Relaxed surfaces of Y2MoTe3O12 (Pnma)

Miller indices refer to the conventional cell with roughly a = 17.5 Å, b = 11.1 Å, c = 5.2 Å. A slab's termination, or an adsorbate's site, needn't be the most stable one. Unless it was free, the lattice is the bulk crystal's, which may come from another functional.

A (100) slab (4 Mo, 48 O, 12 Te and 8 Y atoms), relaxed in r2SCAN+rVV10:
72
Lattice="5.1889 0 0 0 11.0979 0 0 0 33.3706" pbc="T T F"
O 0.77 8.323 7.581
Mo 1.292 8.323 9.184
Te 1.44 0.91 9.394
Te 1.44 4.639 9.394
O 2.271 6.812 9.412
O 2.271 9.834 9.412
O 4.956 0.184 9.554
O 4.956 5.365 9.554
O 0.806 2.774 9.837
O 4.982 8.323 10.193
O 2.187 0.716 11.126
O 2.187 4.833 11.126
Y 3.912 6.431 11.263
Y 3.912 10.216 11.263
Te 3.755 2.774 11.49
O 2.706 8.323 11.732
O 4.697 1.281 12.15
O 4.697 4.268 12.15
O 0.526 6.83 12.492
O 0.526 9.816 12.492
O 2.55 2.774 12.977
Te 1.464 8.323 13.179
Y 1.292 0.862 13.396
Y 1.292 4.687 13.396
O 3.036 6.245 13.573
O 3.036 10.402 13.573
O 0.138 2.774 14.418
O 4.433 8.323 14.791
O 0.23 5.68 15.103
O 0.23 10.967 15.103
O 2.793 1.315 15.317
O 2.793 4.234 15.317
Te 3.786 6.506 15.304
Te 3.786 10.14 15.304
Mo 3.831 2.774 15.42
O 1.826 8.323 16.333
O 4.421 2.774 17.037
Mo 1.236 8.323 17.951
Te 1.192 0.957 18.066
Te 1.192 4.592 18.066
O 0.198 6.864 18.053
O 0.198 9.783 18.053
O 2.824 0.131 18.268
O 2.824 5.418 18.268
O 1.839 2.774 18.579
O 2.733 8.323 18.952
O 0.442 0.696 19.797
O 0.442 4.853 19.797
Y 3.887 6.411 19.974
Y 3.887 10.236 19.974
Te 4.059 2.774 20.191
O 5.145 8.323 20.393
O 3.12 1.281 20.879
O 3.12 4.267 20.879
O 2.103 6.83 21.22
O 2.103 9.817 21.22
O 0.111 2.774 21.638
Te 1.161 8.323 21.88
Y 1.317 0.882 22.108
Y 1.317 4.667 22.108
O 4.781 6.265 22.245
O 4.781 10.382 22.245
O 2.388 2.774 23.177
O 3.4 8.323 23.534
O 2.361 5.733 23.816
O 2.361 10.914 23.816
O 4.865 1.264 23.958
O 4.865 4.285 23.958
Te 4.034 6.459 23.976
Te 4.034 10.188 23.976
Mo 3.886 2.774 24.187
O 3.364 2.774 25.789
